Relaxed structures: Pm-3m BaZrO3(110) on I4/mmm Th2N2Te(103)

3 cells of BaZrO3(110) on 2 of Th2N2Te(103), with [001] along [010]; the film is strained by +0.9% and −2.4% in the plane and +0.4% along its normal. The learned potential PET-MAD placed the film on the substrate, for up to three pairs of terminations. DFT then relaxed up to 6 Å on each side of the interface, with the rest of the substrate held and the rest of the film rigid, and the same atoms of each slab alone.

The interface (21 Ba, 28 N, 63 O, 14 Te, 28 Th and 21 Zr atoms), relaxed in r2SCAN+rVV10:
175
Lattice="4.0962 0 0 0 17.9514 0 0 0 53.76" pbc="T T F"
N 2.045 3.985 6.51
N 4.093 12.961 6.51
Th 4.09 4.74 7.201
Th 2.042 13.716 7.201
Th 2.039 1.733 7.253
Te 2.053 7.841 7.261
Th 4.087 10.709 7.253
Te 0.005 16.817 7.261
N 4.093 2.583 7.97
N 2.045 11.559 7.97
N 2.048 1.248 9.463
N 0 10.223 9.463
Th 4.092 7.956 10.149
Th 2.043 16.932 10.149
Te 2.058 5.013 10.158
Te 0.01 13.989 10.158
Th 4.09 2.04 10.273
Th 2.042 11.015 10.273
N 2.047 8.823 10.947
N 4.095 17.799 10.947
N 0 7.429 12.415
N 2.048 16.405 12.415
Th 0 5.196 13.128
Th 2.048 14.172 13.128
Te 2.048 2.24 13.162
Th 2.048 8.261 13.196
Te 0 11.216 13.162
Th 0 17.236 13.196
N 2.048 6.027 13.908
N 0 15.003 13.908
N 0 4.625 15.402
N 2.048 13.601 15.402
Th 0 2.392 16.114
Te 0 8.412 16.148
Th 2.048 11.368 16.114
Te 2.048 17.388 16.148
Th 2.048 5.457 16.182
Th 0 14.432 16.182
N 2.048 3.223 16.895
N 0 12.199 16.895
N 0 1.821 18.387
N 2.048 10.797 18.387
Te 0 5.608 19.134
Th 2.048 8.564 19.1
Te 2.048 14.584 19.134
Th 0 17.539 19.1
Th 2.048 2.653 19.168
Th 0 11.628 19.168
N 2.048 0.419 19.881
N 0 9.395 19.881
N 2.049 7.972 21.352
N 0 17.064 21.376
Th 2.049 5.759 22.034
Te 2.05 11.73 22.045
Th 4.096 14.796 22.04
Th 4.096 8.829 22.141
Th 2.048 17.849 22.161
Te 0.003 2.796 22.283
N 0.001 6.561 22.78
N 2.049 15.67 22.828
N 0.001 14.211 24.176
N 2.049 5.143 24.39
Th 0 12.028 24.945
Th 0.001 6.121 25.082
Th 2.047 15.009 25.125
Th 2.049 3.064 25.196
Te 2.05 8.857 25.157
N 2.049 12.811 25.544
Te 0.002 0.121 25.559
N 0.002 3.727 26.038
O 0.003 14.681 26.917
O 0.001 11.603 27.185
O 0.001 6.141 27.352
O 2.05 3.831 28.103
Zr 0.002 4.223 28.14
Ba 2.05 12.996 28.183
O 2.05 16.268 28.317
Zr 0.002 15.973 28.367
Ba 2.05 1.059 28.521
Ba 2.05 7.182 28.546
Zr 0.001 10.178 28.521
O 2.05 9.938 28.611
O 0.002 2.567 29.71
O 0.002 8.486 29.833
O 0.002 17.638 29.812
O 0.002 5.482 29.938
O 0.002 14.623 29.874
O 0.001 11.504 29.989
O 2.05 1.134 31.346
Zr 0.002 1.156 31.324
Ba 2.05 4.106 31.277
Zr 0.002 7.055 31.36
O 2.05 7.082 31.385
Ba 2.049 10.063 31.417
Zr 0.002 13.101 31.372
O 2.05 13.122 31.381
Ba 2.05 16.1 31.355
O 0.001 2.619 32.838
O 0.003 5.614 32.841
O 0.001 8.602 32.838
O 0.003 11.598 32.841
O 0.001 14.586 32.838
O 0.003 17.582 32.841
Ba 2.05 1.124 34.329
Zr 0.002 4.115 34.328
O 2.05 4.116 34.328
Ba 2.05 7.108 34.329
Zr 0.002 10.099 34.328
O 2.05 10.1 34.328
Ba 2.05 13.092 34.329
Zr 0.002 16.083 34.328
O 2.05 16.083 34.328
O 0.003 2.622 35.82
O 0.001 5.61 35.817
O 0.003 8.606 35.82
O 0.001 11.594 35.817
O 0.003 14.59 35.82
O 0.001 17.578 35.817
Zr 0.002 1.123 37.307
O 2.05 1.124 37.307
Ba 2.05 4.116 37.308
Zr 0.002 7.107 37.307
O 2.05 7.108 37.307
Ba 2.05 10.1 37.308
Zr 0.002 13.091 37.307
O 2.05 13.091 37.307
Ba 2.05 16.084 37.308
O 0.001 2.619 38.795
O 0.003 5.614 38.799
O 0.001 8.602 38.795
O 0.003 11.598 38.799
O 0.001 14.586 38.795
O 0.003 17.582 38.799
Ba 2.05 1.124 40.286
Zr 0.002 4.115 40.285
O 2.05 4.116 40.286
Ba 2.05 7.108 40.286
Zr 0.002 10.099 40.285
O 2.05 10.1 40.286
Ba 2.05 13.092 40.286
Zr 0.002 16.083 40.285
O 2.05 16.083 40.286
O 0.003 2.622 41.778
O 0.001 5.61 41.774
O 0.003 8.606 41.778
O 0.001 11.594 41.774
O 0.003 14.59 41.778
O 0.001 17.578 41.774
Ba 2.051 4.125 43.23
Ba 2.051 10.109 43.23
Ba 2.051 16.093 43.23
O 2.05 1.089 43.281
Zr 0.002 1.166 43.279
Zr 0.002 7.15 43.279
O 2.05 7.073 43.281
Zr 0.002 13.133 43.279
O 2.05 13.056 43.281
O 0.006 5.45 44.601
O 0.006 11.434 44.601
O 0.006 17.418 44.601
O 0.001 2.519 44.854
O 0.001 8.503 44.854
O 0.001 14.487 44.854
Zr 0.003 4.366 46.249
Zr 0.003 10.35 46.249
Zr 0.003 16.334 46.249
Ba 2.048 1.211 46.295
Ba 2.048 7.195 46.295
Ba 2.048 13.179 46.295
O 2.051 3.907 46.441
O 2.051 9.891 46.441
O 2.051 15.875 46.441
O 0.001 5.968 47.307
O 0.001 11.952 47.307
O 0.001 17.936 47.307

The strained slab of Pm-3m BaZrO3(110) alone (21 Ba, 63 O and 21 Zr atoms), relaxed in r2SCAN+rVV10:
105
Lattice="4.0962 0 0 0 17.9514 0 0 0 33.6" pbc="T T F"
O 0.004 0.003 6.806
O 0.004 5.987 6.806
O 0.004 11.97 6.806
O 2.052 3.938 7.677
O 2.052 9.921 7.677
O 2.052 15.905 7.677
Ba 2.052 1.243 7.798
Ba 2.052 7.226 7.798
Ba 2.052 13.21 7.799
Zr 0.004 4.39 7.867
Zr 0.004 10.373 7.867
Zr 0.004 16.357 7.867
O 0.004 2.556 9.253
O 0.004 8.54 9.253
O 0.004 14.524 9.253
O 0.003 5.484 9.513
O 0.003 11.468 9.513
O 0.003 17.452 9.513
O 2.051 1.127 10.829
Zr 0.004 1.199 10.827
O 2.051 7.111 10.829
Zr 0.004 7.183 10.827
O 2.051 13.095 10.829
Zr 0.003 13.167 10.827
Ba 2.051 4.162 10.875
Ba 2.051 10.146 10.875
Ba 2.051 16.13 10.875
O 0.002 2.655 12.331
O 0.004 5.651 12.335
O 0.002 8.639 12.331
O 0.004 11.634 12.335
O 0.002 14.622 12.331
O 0.004 17.618 12.335
Ba 2.051 1.16 13.822
Zr 0.003 4.152 13.821
O 2.051 4.152 13.822
Ba 2.051 7.144 13.822
Zr 0.003 10.135 13.821
O 2.051 10.136 13.822
Ba 2.051 13.128 13.822
Zr 0.003 16.119 13.821
O 2.051 16.119 13.822
O 0.004 2.659 15.314
O 0.002 5.647 15.31
O 0.004 8.642 15.314
O 0.002 11.63 15.31
O 0.004 14.626 15.314
O 0.002 17.614 15.31
Zr 0.003 1.16 16.8
O 2.051 1.16 16.801
Ba 2.051 4.152 16.801
Zr 0.003 7.143 16.8
O 2.051 7.144 16.801
Ba 2.051 10.136 16.801
Zr 0.003 13.127 16.8
O 2.051 13.128 16.801
Ba 2.051 16.12 16.801
O 0.002 2.655 18.289
O 0.004 5.651 18.292
O 0.002 8.639 18.289
O 0.004 11.634 18.292
O 0.002 14.622 18.289
O 0.004 17.618 18.292
Ba 2.051 1.16 19.78
Zr 0.003 4.152 19.779
O 2.051 4.152 19.779
Ba 2.051 7.144 19.78
Zr 0.003 10.135 19.779
O 2.051 10.136 19.779
Ba 2.051 13.128 19.78
Zr 0.003 16.119 19.779
O 2.051 16.119 19.779
O 0.004 2.659 21.271
O 0.002 5.647 21.268
O 0.004 8.642 21.271
O 0.002 11.63 21.268
O 0.004 14.626 21.271
O 0.002 17.614 21.268
Ba 2.052 4.161 22.723
Ba 2.052 10.145 22.723
Ba 2.052 16.129 22.723
O 2.052 1.125 22.775
Zr 0.003 1.202 22.773
O 2.052 7.109 22.775
Zr 0.003 7.186 22.773
O 2.052 13.093 22.775
Zr 0.003 13.17 22.773
O 0.007 5.487 24.095
O 0.007 11.47 24.095
O 0.007 17.454 24.095
O 0.002 2.555 24.347
O 0.002 8.539 24.347
O 0.002 14.523 24.347
Zr 0.004 4.402 25.743
Zr 0.004 10.386 25.743
Zr 0.004 16.37 25.743
Ba 2.049 1.247 25.788
Ba 2.049 7.231 25.788
Ba 2.049 13.215 25.788
O 2.053 3.943 25.935
O 2.053 9.927 25.935
O 2.053 15.911 25.935
O 0.002 0.021 26.8
O 0.002 6.004 26.8
O 0.002 11.988 26.8
